Relaxed structures: P21/c MoO2(10-1) on Pm-3m MgPd(110)

4 cells of MoO2(10-1) on 8 of MgPd(110), with [1-11] along [1-12]; the film is strained by +4.6% and −1.5% in the plane and −1.7% along its normal. The learned potential PET-MAD placed the film on the substrate, for up to three pairs of terminations. DFT then relaxed up to 6 Å on each side of the interface, with the rest of the substrate held and the rest of the film rigid, and the same atoms of each slab alone.

The interface (48 Mg, 40 Mo, 80 O and 48 Pd atoms), relaxed in r2SCAN+rVV10:
216
Lattice="6.2844 4.4437 0 -6.2844 13.3312 0 0 0 38.4" pbc="T T F"
Mg -0.001 2.223 6.882
Mg 3.142 2.223 6.882
Mg -3.143 6.667 6.882
Mg -0.001 6.667 6.882
Mg 3.142 6.667 6.882
Mg -3.143 11.111 6.882
Mg -0.001 11.111 6.882
Mg -0.001 15.555 6.882
Pd -1.571 4.445 7.111
Pd 1.571 4.445 7.111
Pd 4.714 4.445 7.111
Pd -1.571 8.888 7.111
Pd 1.571 8.888 7.111
Pd -4.713 13.332 7.111
Pd -1.571 13.332 7.111
Pd 1.571 13.332 7.111
Mg 0 -0.001 9.208
Pd 1.571 2.221 9.172
Mg 0 4.442 9.208
Mg 3.142 4.442 9.208
Pd -1.571 6.665 9.172
Pd 1.571 6.665 9.172
Pd 4.714 6.664 9.172
Mg -3.142 8.886 9.208
Mg 0 8.886 9.208
Mg 3.142 8.886 9.208
Pd -4.713 11.108 9.172
Pd -1.571 11.108 9.172
Pd 1.571 11.108 9.172
Mg -3.142 13.33 9.208
Mg 0 13.33 9.208
Pd -1.571 15.552 9.172
Mg 0 2.222 11.391
Mg 3.142 2.222 11.391
Pd -1.571 4.444 11.391
Pd 1.571 4.444 11.391
Pd 4.713 4.444 11.391
Mg -3.142 6.666 11.391
Mg 0 6.666 11.391
Mg 3.142 6.666 11.391
Pd -1.571 8.887 11.391
Pd 1.571 8.887 11.391
Mg -3.142 11.109 11.391
Mg 0 11.109 11.391
Pd -4.713 13.331 11.391
Pd -1.571 13.331 11.391
Pd 1.571 13.331 11.391
Mg 0 15.553 11.391
Pd 1.636 2.174 13.564
Mg 0.043 4.385 13.612
Mg 3.222 4.403 13.614
Pd -1.571 6.575 13.579
Pd 1.619 6.587 13.603
Pd 4.741 6.629 13.597
Mg -0.004 8.794 13.613
Mg 3.142 8.812 13.608
Pd -1.555 11.034 13.562
Pd 1.552 11.041 13.561
Pd -4.709 11.056 13.635
Mg -6.235 13.279 13.648
Mg -3.116 13.266 13.629
Mg 0.029 13.285 13.592
Pd -1.511 15.493 13.611
Mg -3.127 8.808 13.662
Mg 0.115 2.147 15.744
Pd -1.551 4.293 15.791
Pd 1.709 4.366 15.806
Pd 4.826 4.455 15.842
Mg 0.035 6.538 15.752
Pd 1.564 8.771 15.796
Mg 3.082 10.945 15.758
Mg -3.108 10.975 15.778
Mg 0.021 10.974 15.761
Pd -1.459 13.192 15.801
Mg -3.016 15.483 15.764
Mg 3.174 6.571 15.92
Pd -1.533 8.7 15.895
Pd -4.609 13.227 15.915
Pd 1.495 13.239 15.851
Mg 0.022 15.488 16.02
Pd 1.751 2.192 17.798
Pd -1.579 6.433 17.781
Pd -1.517 10.898 17.795
Mg 0.083 4.417 17.897
Mg -3.339 8.41 17.932
Pd 5.057 6.478 17.998
Pd 1.272 10.533 18.028
Pd 0.895 7.425 18.116
Mg 3.369 8.549 18.105
Pd -4.278 10.917 18.133
Mg -2.777 13.505 18.061
Pd -1.996 16.331 18.092
Mg -5.79 13.175 18.294
Mg 0.104 13.071 18.442
Mg 2.804 5.197 18.75
O 1.276 4.121 19.494
O -1.459 13.42 19.621
O -0.275 16.291 19.59
O 0.111 1.179 19.734
Mg -1.007 8.534 19.712
O 3.103 9.576 19.73
O 1.992 6.712 19.847
O -2.871 7.978 19.789
O -1.679 10.482 19.881
Mo -0.252 3.114 20.552
Mo 1.575 8.673 20.562
Mo -3.437 9.819 20.589
Mo -1.805 15.333 20.57
Mo 0.507 5.507 20.73
Mo 2.152 11.034 20.727
Mo 5.269 4.354 20.789
Mo -2.57 12.081 20.757
O -0.191 7.387 21.312
O 1.425 12.876 21.396
O -3.218 13.992 21.433
O 4.63 6.247 21.496
O 0.62 10.055 21.615
O 3.748 3.386 21.733
O -0.985 4.504 21.703
O -4.15 11.248 21.689
O 1.029 2.586 21.907
O -0.55 14.793 21.937
O -2.211 9.248 22.042
O 1.839 5.243 22.103
O 2.547 8.132 22.097
O -2.837 6.374 22.166
O -1.273 11.919 22.153
O -6.025 13.03 22.184
Mo 0.203 13.246 22.935
Mo -4.503 14.361 22.921
Mo 3.364 6.574 22.962
Mo -1.376 7.708 22.957
Mo 2.345 3.477 23.108
Mo -0.76 10.142 23.102
Mo 0.783 15.697 23.133
Mo 3.955 9.051 23.16
O 0.683 11.491 23.939
O 3.792 4.827 23.963
O -0.892 5.95 23.951
O -4.052 12.614 23.963
O 4.676 7.483 24.149
O -0.012 8.588 24.103
O 1.535 14.135 24.112
O -3.199 15.251 24.121
O 0.369 1.168 24.312
O 1.955 6.698 24.34
O -2.74 7.82 24.346
O -1.194 13.383 24.321
O 0.999 3.87 24.483
O 2.598 9.43 24.519
O -2.104 10.531 24.495
O -0.568 16.084 24.493
Mo 5.228 4.602 25.319
Mo 0.514 5.713 25.319
Mo 2.085 11.268 25.319
Mo -2.628 12.379 25.319
Mo -0.286 2.567 25.522
Mo 1.286 8.121 25.522
Mo -3.428 9.232 25.522
Mo -1.857 14.787 25.522
O 3.946 3.291 26.376
O -0.767 4.402 26.376
O 0.804 9.957 26.376
O -3.909 11.068 26.376
O 4.609 6.013 26.564
O -0.105 7.124 26.564
O 1.466 12.678 26.564
O -3.247 13.789 26.564
O 1.855 5.25 26.689
O -2.858 6.361 26.689
O -1.287 11.916 26.689
O -6 13.027 26.689
O 1.156 2.354 26.872
O 2.727 7.909 26.872
O -1.986 9.02 26.872
O -0.415 14.574 26.872
Mo 2.553 3.692 27.718
Mo -2.161 4.803 27.718
Mo -0.59 10.357 27.718
Mo -5.303 11.468 27.718
Mo 3.173 6.145 27.855
Mo -1.54 7.256 27.855
Mo 0.031 12.811 27.855
Mo -4.682 13.921 27.855
O 4.592 7.524 28.794
O -0.121 8.635 28.794
O 1.45 14.189 28.794
O -3.263 15.3 28.794
O 3.854 4.597 28.935
O -0.859 5.708 28.935
O 0.712 11.263 28.935
O -4.001 12.373 28.935
O 1.158 3.829 29.157
O 2.729 9.383 29.157
O -1.984 10.495 29.157
O -0.413 16.049 29.157
O 0.328 1.011 29.348
O 1.899 6.566 29.348
O -2.814 7.677 29.348
O -1.243 13.231 29.348
Mo -0.352 2.763 30.07
Mo 1.219 8.318 30.07
Mo -3.494 9.428 30.07
Mo -1.923 14.983 30.07
Mo 5.14 4.189 30.249
Mo 0.426 5.3 30.249
Mo 1.997 10.854 30.249
Mo -2.716 11.965 30.249
O 4.957 5.897 31.109
O 0.244 7.008 31.109
O 1.815 12.562 31.109
O -2.899 13.674 31.109
O 0.02 3.954 31.528
O 1.591 9.509 31.528
O -3.122 10.62 31.528
O -1.551 16.175 31.528

The strained slab of P21/c MoO2(10-1) alone (40 Mo and 80 O atoms), relaxed in r2SCAN+rVV10:
120
Lattice="6.2844 4.4437 0 -6.2844 13.3312 0 0 0 25.6" pbc="T T F"
O 0.228 4.157 6.715
O 1.799 9.712 6.715
O -2.915 10.822 6.715
O -1.344 16.377 6.715
O 0.226 1.03 7.174
O 1.797 6.585 7.174
O -2.916 7.695 7.174
O -1.345 13.25 7.174
Mo -0.065 2.749 7.916
Mo 1.506 8.304 7.916
Mo -3.208 9.415 7.916
Mo -1.637 14.97 7.916
Mo 5.439 4.216 8.156
Mo 0.726 5.327 8.156
Mo 2.297 10.882 8.156
Mo -2.416 11.993 8.156
O 4.762 5.964 8.847
O 0.048 7.075 8.847
O 1.62 12.63 8.847
O -3.094 13.741 8.847
O 3.929 3.12 9.065
O -0.784 4.231 9.065
O 0.787 9.786 9.065
O -3.926 10.897 9.065
O 1.193 2.37 9.305
O 2.764 7.925 9.305
O -1.949 9.036 9.305
O -0.378 14.59 9.305
O 2.062 5.011 9.445
O -2.651 6.121 9.445
O -1.08 11.676 9.445
O -5.793 12.787 9.445
Mo 3.467 6.377 10.357
Mo -1.246 7.488 10.357
Mo 0.325 13.043 10.357
Mo -4.388 14.154 10.357
Mo 2.532 3.252 10.489
Mo 4.103 8.806 10.489
Mo -0.61 9.917 10.489
Mo 0.961 15.472 10.489
O 3.942 4.608 11.329
O -0.771 5.719 11.329
O 0.8 11.274 11.329
O -3.913 12.384 11.329
O 4.804 7.262 11.528
O 0.091 8.373 11.528
O 1.662 13.928 11.528
O -3.052 15.038 11.528
O 0.508 0.941 11.688
O 2.079 6.495 11.688
O -2.634 7.606 11.688
O -1.063 13.161 11.688
O 1.157 3.656 11.862
O 2.728 9.21 11.862
O -1.985 10.321 11.862
O -0.414 15.876 11.862
Mo 5.367 4.388 12.697
Mo 0.654 5.499 12.697
Mo 2.225 11.054 12.697
Mo -2.488 12.165 12.697
Mo -0.146 2.352 12.901
Mo 1.425 7.907 12.901
Mo -3.288 9.018 12.901
Mo -1.717 14.572 12.901
O 4.086 3.077 13.754
O -0.627 4.188 13.754
O 0.944 9.743 13.754
O -3.769 10.854 13.754
O 4.748 5.798 13.943
O 0.035 6.909 13.943
O 1.606 12.464 13.943
O -3.107 13.575 13.943
O 1.995 5.036 14.068
O -2.718 6.147 14.068
O -1.147 11.702 14.068
O -5.86 12.812 14.068
O 1.296 2.14 14.25
O 2.867 7.694 14.25
O -1.847 8.805 14.25
O -0.275 14.36 14.25
Mo 2.692 3.477 15.096
Mo -2.021 4.588 15.096
Mo -0.45 10.143 15.096
Mo -5.163 11.254 15.096
Mo 3.313 5.931 15.233
Mo -1.4 7.042 15.233
Mo 0.171 12.596 15.233
Mo -4.542 13.707 15.233
O 4.732 7.309 16.172
O 0.019 8.42 16.172
O 1.59 13.975 16.172
O -3.123 15.086 16.172
O 3.994 4.383 16.314
O -0.72 5.494 16.314
O 0.852 11.048 16.314
O -3.862 12.159 16.314
O 1.298 3.614 16.536
O 2.869 9.169 16.536
O -1.845 10.28 16.536
O -0.274 15.835 16.536
O 0.468 0.796 16.726
O 2.039 6.351 16.726
O -2.674 7.462 16.726
O -1.103 13.017 16.726
Mo -0.212 2.549 17.448
Mo 1.359 8.103 17.448
Mo -3.354 9.214 17.448
Mo -1.783 14.769 17.448
Mo 5.279 3.974 17.628
Mo 0.566 5.085 17.628
Mo 2.137 10.64 17.628
Mo -2.576 11.751 17.628
O 5.097 5.682 18.488
O 0.383 6.793 18.488
O 1.955 12.348 18.488
O -2.759 13.459 18.488
O 0.16 3.74 18.906
O 1.731 9.295 18.906
O -2.982 10.406 18.906
O -1.411 15.96 18.906
